Relaxed structures from a DFT study of these cases:
- pseudomorphic Ir on Cu(100)
- Ir (Fm-3m)

They can include metastable forms and reference structures, such as a clean host or a free molecule. Learned potentials proposed many of the starting structures, and made any amorphous part.

Whole layers (Cu9Ir), relaxed in r2SCAN+rVV10 with the first 2 atoms held:
10
Lattice="2.5177 0 0 0 2.5177 0 0 0 36.2" pbc="T T F"
Cu 0 0 2
Cu 1.259 1.259 3.78
Cu 0 0 5.568
Cu 1.259 1.259 7.354
Cu 0 0 9.136
Cu 1.259 1.259 10.918
Cu 0 0 12.697
Cu 1.259 1.259 14.477
Cu 0 0 16.28
Ir 1.259 1.259 18.247

Whole layers (Cu9Ir), relaxed in PBEsol with the first 2 atoms held:
10
Lattice="2.52 0 0 0 2.52 0 0 0 36.2326" pbc="T T F"
Cu 0 0 2.002
Cu 1.26 1.26 3.784
Cu 0 0 5.57
Cu 1.259 1.259 7.356
Cu 2.519 2.519 9.14
Cu 1.259 1.259 10.923
Cu 2.519 2.519 12.704
Cu 1.259 1.259 14.483
Cu 2.518 2.518 16.288
Ir 1.258 1.258 18.245

Whole layers (Cu9Ir), relaxed in rev-vdW-DF2 with the first 2 atoms held:
10
Lattice="2.5511 0 0 0 2.5511 0 0 0 36.68" pbc="T T F"
Cu 0 0 2.026
Cu 1.276 1.276 3.83
Cu 0 0 5.64
Cu 1.275 1.275 7.448
Cu 0 0 9.254
Cu 1.275 1.275 11.059
Cu 0 0 12.862
Cu 1.275 1.275 14.663
Cu 0 0 16.487
Ir 1.276 1.276 18.462

Whole layers (Cu9Ir), relaxed in RPBE with the first 2 atoms held:
10
Lattice="2.5973 0 0 0 2.5973 0 0 0 37.3439" pbc="T T F"
Cu 0 0 2.063
Cu 1.299 1.299 3.9
Cu 0 0 5.741
Cu 1.299 1.299 7.583
Cu 0 0 9.421
Cu 1.299 1.299 11.258
Cu 0.001 0.001 13.094
Cu 1.299 1.299 14.926
Cu 0.001 0.001 16.786
Ir 1.3 1.3 18.759

Whole layers (Cu9Ir2), relaxed in r2SCAN+rVV10 with the first 2 atoms held:
11
Lattice="2.5177 0 0 0 2.5177 0 0 0 36.2" pbc="T T F"
Cu 0 0 2
Cu 1.259 1.259 3.78
Cu 0 0 5.57
Cu 1.259 1.259 7.357
Cu 0.001 0.001 9.141
Cu 1.26 1.26 10.924
Cu 0.001 0.001 12.706
Cu 1.26 1.26 14.483
Cu 0.001 0.001 16.271
Ir 1.26 1.26 18.255
Ir 0.001 0.001 20.218

Whole layers (Cu9Ir2), relaxed in PBEsol with the first 2 atoms held:
11
Lattice="2.52 0 0 0 2.52 0 0 0 36.2326" pbc="T T F"
Cu 0 0 2.002
Cu 1.26 1.26 3.784
Cu 0 0 5.57
Cu 1.26 1.26 7.355
Cu 0.001 0.001 9.139
Cu 1.261 1.261 10.922
Cu 0.001 0.001 12.705
Cu 1.261 1.261 14.483
Cu 0.002 0.002 16.273
Ir 1.262 1.262 18.253
Ir 0.003 0.003 20.206

Whole layers (Cu9Ir2), relaxed in rev-vdW-DF2 with the first 2 atoms held:
11
Lattice="2.5511 0 0 0 2.5511 0 0 0 36.68" pbc="T T F"
Cu 0 0 2.026
Cu 1.276 1.276 3.83
Cu 0 0 5.64
Cu 1.276 1.276 7.448
Cu 0 0 9.255
Cu 1.276 1.276 11.06
Cu 0.001 0.001 12.865
Cu 1.276 1.276 14.666
Cu 0.001 0.001 16.477
Ir 1.276 1.276 18.471
Ir 0.001 0.001 20.43

Whole layers (Cu9Ir2), relaxed in RPBE with the first 2 atoms held:
11
Lattice="2.5973 0 0 0 2.5973 0 0 0 37.3439" pbc="T T F"
Cu 0 0 2.063
Cu 1.299 1.299 3.9
Cu 2.597 2.597 5.742
Cu 1.298 1.298 7.581
Cu 2.597 2.597 9.419
Cu 1.298 1.298 11.257
Cu 2.596 2.596 13.093
Cu 1.297 1.297 14.925
Cu 2.596 2.596 16.77
Ir 1.297 1.297 18.774
Ir 2.595 2.595 20.703

Whole layers (Cu9Ir3), relaxed in r2SCAN+rVV10 with the first 2 atoms held:
12
Lattice="2.5177 0 0 0 2.5177 0 0 0 36.2" pbc="T T F"
Cu 0 0 2
Cu 1.259 1.259 3.78
Cu 2.517 2.517 5.569
Cu 1.258 1.258 7.356
Cu 2.517 2.517 9.14
Cu 1.257 1.257 10.923
Cu 2.516 2.516 12.705
Cu 1.257 1.257 14.481
Cu 2.515 2.515 16.27
Ir 1.255 1.255 18.244
Ir 2.514 2.514 20.262
Ir 1.255 1.255 22.276

Whole layers (Cu9Ir3), relaxed in PBEsol with the first 2 atoms held:
12
Lattice="2.52 0 0 0 2.52 0 0 0 36.2326" pbc="T T F"
Cu 0 0 2.002
Cu 1.26 1.26 3.784
Cu 0 0 5.57
Cu 1.26 1.26 7.356
Cu 2.519 2.519 9.141
Cu 1.259 1.259 10.924
Cu 2.519 2.519 12.706
Cu 1.259 1.259 14.483
Cu 2.519 2.519 16.275
Ir 1.259 1.259 18.245
Ir 2.519 2.519 20.255
Ir 1.259 1.259 22.259

Whole layers (Cu9Ir3), relaxed in rev-vdW-DF2 with the first 2 atoms held:
12
Lattice="2.5511 0 0 0 2.5511 0 0 0 36.68" pbc="T T F"
Cu 0 0 2.026
Cu 1.276 1.276 3.83
Cu 0 0 5.64
Cu 1.276 1.276 7.448
Cu 0.001 0.001 9.255
Cu 1.276 1.276 11.059
Cu 0.001 0.001 12.864
Cu 1.277 1.277 14.662
Cu 0.001 0.001 16.474
Ir 1.277 1.277 18.457
Ir 0.002 0.002 20.471
Ir 1.277 1.277 22.482

Whole layers (Cu9Ir3), relaxed in RPBE with the first 2 atoms held:
12
Lattice="2.5973 0 0 0 2.5973 0 0 0 37.3439" pbc="T T F"
Cu 0 0 2.063
Cu 1.299 1.299 3.9
Cu 0 0 5.742
Cu 1.299 1.299 7.583
Cu 0.001 0.001 9.423
Cu 1.299 1.299 11.26
Cu 0.001 0.001 13.096
Cu 1.3 1.3 14.927
Cu 0.001 0.001 16.772
Ir 1.3 1.3 18.763
Ir 0.002 0.002 20.758
Ir 1.3 1.3 22.748

Whole layers (Cu9Ir), relaxed in r2SCAN+rVV10 with the first 2 atoms held:
10
Lattice="2.5177 0 0 0 2.5177 0 0 0 36.2" pbc="T T F"
Cu 0 0 2
Cu 1.259 1.259 3.78
Cu 0 0 5.569
Cu 1.259 1.259 7.353
Cu 0 0 9.133
Cu 1.259 1.259 10.914
Cu 0 0 12.692
Cu 1.259 1.259 14.488
Ir 0 0 16.464
Cu 1.259 1.259 18.387

Whole layers (Cu9Ir), relaxed in PBEsol with the first 2 atoms held:
10
Lattice="2.52 0 0 0 2.52 0 0 0 36.2326" pbc="T T F"
Cu 0 0 2.002
Cu 1.26 1.26 3.784
Cu 0 0 5.572
Cu 1.26 1.26 7.359
Cu 0 0 9.141
Cu 1.26 1.26 10.925
Cu 0 0 12.706
Cu 1.26 1.26 14.505
Ir 0 0 16.472
Cu 1.26 1.26 18.382

Whole layers (Cu9Ir), relaxed in rev-vdW-DF2 with the first 2 atoms held:
10
Lattice="2.5511 0 0 0 2.5511 0 0 0 36.68" pbc="T T F"
Cu 0 0 2.026
Cu 1.276 1.276 3.83
Cu 0 0 5.641
Cu 1.276 1.276 7.449
Cu 0 0 9.253
Cu 1.276 1.276 11.059
Cu 0 0 12.86
Cu 1.276 1.276 14.678
Ir 0 0 16.661
Cu 1.276 1.276 18.593

Whole layers (Cu9Ir), relaxed in RPBE with the first 2 atoms held:
10
Lattice="2.5973 0 0 0 2.5973 0 0 0 37.3439" pbc="T T F"
Cu 0 0 2.063
Cu 1.299 1.299 3.9
Cu 0 0 5.742
Cu 1.299 1.299 7.582
Cu 0 0 9.416
Cu 1.299 1.299 11.253
Cu 0 0 13.085
Cu 1.299 1.299 14.938
Ir 0 0 16.923
Cu 1.299 1.299 18.849
